Relaxed structures: P42/mnm IrO2(101) on P42/mnm GeO2(101)

1 cell of IrO2(101) on 1 of GeO2(101), with [010] along [010]; the film is strained by −1.6% and −4.0% in the plane and +2.2% along its normal. The learned potential PET-MAD placed the film on the substrate, for up to three pairs of terminations. DFT then relaxed up to 6 Å on each side of the interface, with the rest of the substrate held and the rest of the film rigid, and the same atoms of each slab alone.

The interface (16 Ge, 10 Ir and 52 O atoms), relaxed in r2SCAN+rVV10:
78
Lattice="4.3996 0 0 0 5.2558 0 0 0 44.8" pbc="T T F"
O 0.731 1.678 6.579
O 1.466 4.305 6.581
Ge 0.379 0.202 7.452
Ge 1.815 2.829 7.452
O 2.976 1.628 8.135
O 3.619 4.257 8.141
O 0.921 0.387 9.177
O 1.278 3.014 9.177
Ge 2.243 1.548 9.864
Ge 4.356 4.176 9.866
O 3.079 0.058 10.614
O 3.519 2.686 10.615
O 1.348 1.473 11.535
O 0.853 4.1 11.534
Ge 0 2.609 12.275
Ge 2.2 5.237 12.275
O 3.544 1.106 13.011
O 3.055 3.734 13.011
O 0.856 2.539 13.947
O 1.344 5.167 13.947
Ge 0 1.036 14.682
Ge 2.2 3.664 14.682
O 3.055 2.161 15.417
O 3.544 4.789 15.417
O 0.856 0.966 16.354
O 1.344 3.594 16.354
Ge 2.2 2.091 17.089
Ge 0 4.719 17.089
O 3.055 0.588 17.824
O 3.544 3.216 17.824
O 1.344 2.021 18.76
O 0.856 4.649 18.76
Ge 2.2 0.518 19.496
Ge 0 3.146 19.496
O 3.546 1.645 20.229
O 3.054 4.273 20.229
O 1.343 0.45 21.163
O 0.857 3.078 21.163
Ge 0.003 1.577 21.899
Ge 2.197 4.205 21.899
O 3.541 0.077 22.626
O 3.059 2.706 22.627
O 0.857 1.502 23.572
O 1.344 4.131 23.572
Ge 2.216 2.627 24.296
Ge 4.383 5.255 24.295
O 3.077 1.148 25.034
O 3.522 3.776 25.035
O 1.393 2.558 25.993
O 0.807 5.185 25.993
Ir 2.207 0.98 26.837
Ir 4.392 3.608 26.837
O 3.583 2.029 27.672
O 3.016 4.657 27.672
O 1.378 0.793 28.641
O 0.822 3.421 28.641
Ir 0.001 1.849 29.476
Ir 2.199 4.477 29.475
O 3.583 0.273 30.316
O 3.016 2.901 30.316
O 0.811 1.679 31.283
O 1.389 4.306 31.283
Ir 0 0.097 32.12
Ir 2.201 2.725 32.12
O 2.994 1.124 32.938
O 3.606 3.752 32.939
O 1.414 2.56 33.942
O 0.786 5.189 33.941
Ir 2.182 0.952 34.772
Ir 0.017 3.58 34.771
O 3.649 1.941 35.533
O 2.953 4.571 35.535
O 1.387 0.744 36.594
O 0.811 3.372 36.594
Ir 4.291 1.759 37.391
Ir 2.307 4.385 37.392
O 3.616 0.215 38.225
O 2.983 2.843 38.23

The slab of P42/mnm GeO2(101) alone (16 Ge and 32 O atoms), relaxed in r2SCAN+rVV10:
48
Lattice="4.3996 0 0 0 5.2558 0 0 0 32" pbc="T T F"
O 0.731 1.678 6.694
O 1.466 4.305 6.696
Ge 0.379 0.202 7.567
Ge 1.815 2.829 7.567
O 2.976 1.628 8.25
O 3.619 4.257 8.256
O 0.921 0.387 9.292
O 1.278 3.014 9.292
Ge 2.243 1.548 9.979
Ge 4.356 4.176 9.981
O 3.079 0.058 10.729
O 3.519 2.686 10.73
O 1.348 1.473 11.65
O 0.853 4.1 11.649
Ge 0 2.609 12.39
Ge 2.2 5.237 12.39
O 3.544 1.106 13.126
O 3.055 3.734 13.126
O 0.856 2.539 14.062
O 1.344 5.167 14.062
Ge 0 1.036 14.797
Ge 2.2 3.664 14.797
O 3.055 2.161 15.532
O 3.544 4.789 15.532
O 0.856 0.966 16.469
O 1.344 3.594 16.469
Ge 2.2 2.091 17.204
Ge 0 4.719 17.204
O 3.055 0.588 17.939
O 3.544 3.216 17.939
O 1.344 2.021 18.875
O 0.856 4.649 18.875
Ge 2.2 0.518 19.611
Ge 0 3.146 19.611
O 3.544 1.656 20.352
O 3.055 4.283 20.353
O 1.318 0.44 21.272
O 0.882 3.068 21.272
Ge 0.043 1.577 22.019
Ge 2.156 4.205 22.02
O 3.472 0.116 22.711
O 3.127 2.744 22.711
O 0.783 1.492 23.751
O 1.416 4.12 23.751
Ge 4.027 0.277 24.43
Ge 2.572 2.905 24.43
O 2.937 1.431 25.298
O 3.663 4.058 25.298

The strained slab of P42/mnm IrO2(101) alone (10 Ir and 20 O atoms), relaxed in r2SCAN+rVV10:
30
Lattice="4.3996 0 0 0 5.2558 0 0 0 25.6" pbc="T T F"
O 1.39 2.514 6.727
O 0.816 5.142 6.728
Ir 2.118 0.998 7.529
Ir 0.088 3.626 7.529
O 3.577 2.023 8.332
O 3.028 4.651 8.332
O 1.424 0.797 9.359
O 0.782 3.425 9.359
Ir 4.383 1.821 10.146
Ir 2.223 4.449 10.145
O 3.601 0.235 10.995
O 3.006 2.863 10.996
O 0.802 1.66 11.97
O 1.404 4.287 11.97
Ir 0.003 0.069 12.8
Ir 2.204 2.697 12.8
O 2.997 1.096 13.618
O 3.608 3.724 13.619
O 1.417 2.532 14.622
O 0.789 5.161 14.621
Ir 2.185 0.924 15.452
Ir 0.02 3.552 15.451
O 3.652 1.913 16.213
O 2.956 4.543 16.215
O 1.39 0.716 17.274
O 0.814 3.344 17.274
Ir 4.294 1.731 18.071
Ir 2.31 4.357 18.072
O 3.619 0.187 18.905
O 2.986 2.814 18.91
